Relaxed crystal structures

Cs2NaFeF6 (Fm-3m), relaxed in PBE:
{"group": "Fm-3m", "cell": {"a": 8.888}, "sites": [["Cs", "8c", 0.25, 0.25, 0.25], ["Na", "4a", 0, 0, 0], ["Fe", "4b", 0.5, 0.5, 0.5], ["F", "24e", 0.2765, 0, 0]]}

FeF2 (P42/mnm), relaxed in PBE:
{"group": "P4_2/mnm", "cell": {"a": 4.728, "c": 3.355}, "sites": [["Fe", "2a", 0, 0, 0], ["F", "4f", 0.2983, 0.2983, 0]]}

FeF3 (Fd-3m), relaxed in PBE:
{"group": "Fd-3m", "origin": 2, "cell": {"a": 10.456}, "sites": [["Fe", "16c", 0, 0, 0], ["F", "48f", 0.3108, 0.125, 0.125]]}

NaFeF4 (P-3), relaxed in PBE:
{"group": "P-3", "cell": {"a": 5.435, "c": 9.392}, "sites": [["Fe", "1a", 0, 0, 0], ["Fe", "2d", "1/3", "2/3", 0.2562], ["Na", "1b", 0, 0, 0.5], ["Na", "2d", "2/3", "1/3", 0.2105], ["F", "6g", 0.2658, 0.3356, 0.1144], ["F", "6g", 0.6242, 0.6483, 0.3513]]}

NaFeF4 (P-1), relaxed in PBE:
{"group": "P-1", "cell": {"a": 5.598, "b": 5.626, "c": 7.945, "alpha": 89.57, "beta": 90.37, "gamma": 90.18}, "sites": [["Fe", "1e", 0.5, 0.5, 0], ["Fe", "1a", 0, 0, 0], ["Fe", "1h", 0.5, 0.5, 0.5], ["Na", "1b", 0, 0, 0.5], ["Na", "2i", 0.5106, 0.9568, 0.2734], ["F", "2i", 0.1009, 0.0051, 0.2221], ["F", "2i", 0.727, 0.2337, 0.047], ["F", "2i", 0.2551, 0.2518, 0.9523], ["F", "2i", 0.417, 0.5078, 0.2363], ["F", "2i", 0.7627, 0.6894, 0.4401], ["F", "2i", 0.334, 0.794, 0.5318]]}

FeF4 (I41md), relaxed in PBE:
{"group": "I4_1md", "cell": {"a": 6.81, "c": 5.787}, "sites": [["Fe", "4a", 0, 0, 0], ["F", "8b", 0, 0.1819, 0.2311], ["F", "8b", 0, 0.1841, 0.7965]]}

FeF4 (Im-3), relaxed in PBE:
{"group": "Im-3", "cell": {"a": 7.838}, "sites": [["Fe", "6b", 0, 0.5, 0.5], ["F", "12d", 0.28, 0, 0], ["F", "12e", 0.2332, 0, 0.5]]}

Fe3F10 (P-1), relaxed in PBE:
{"group": "P-1", "cell": {"a": 5.432, "b": 5.374, "c": 7.476, "alpha": 109.41, "beta": 110.75, "gamma": 91.88}, "sites": [["Fe", "1a", 0, 0, 0], ["Fe", "1b", 0, 0, 0.5], ["Fe", "1h", 0.5, 0.5, 0.5], ["F", "2i", 0.9049, 0.9415, 0.2074], ["F", "2i", 0.2961, 0.2874, 0.2148], ["F", "2i", 0.7877, 0.2309, -0.0144], ["F", "2i", 0.2765, 0.2954, 0.5758], ["F", "2i", 0.7463, 0.2434, 0.5123]]}

Fe2F7 (Imma), relaxed in PBE:
{"group": "Imma", "cell": {"a": 7.367, "b": 10.472, "c": 7.477}, "sites": [["Fe", "4a", 0, 0, 0], ["Fe", "4c", 0.25, 0.25, 0.25], ["F", "4e", 0, 0.25, 0.3393], ["F", "8h", 0, 0.0685, 0.7908], ["F", "16j", 0.1853, 0.1192, 0.0762]]}

NaFeF3 (Cmcm), relaxed in PBE:
{"group": "Cmcm", "cell": {"a": 3.159, "b": 10.4, "c": 7.467}, "sites": [["Fe", "4a", 0, 0, 0], ["Na", "4c", 0, 0.2506, 0.25], ["F", "4c", 0, 0.9187, 0.25], ["F", "8f", 0, 0.6297, 0.0557]]}
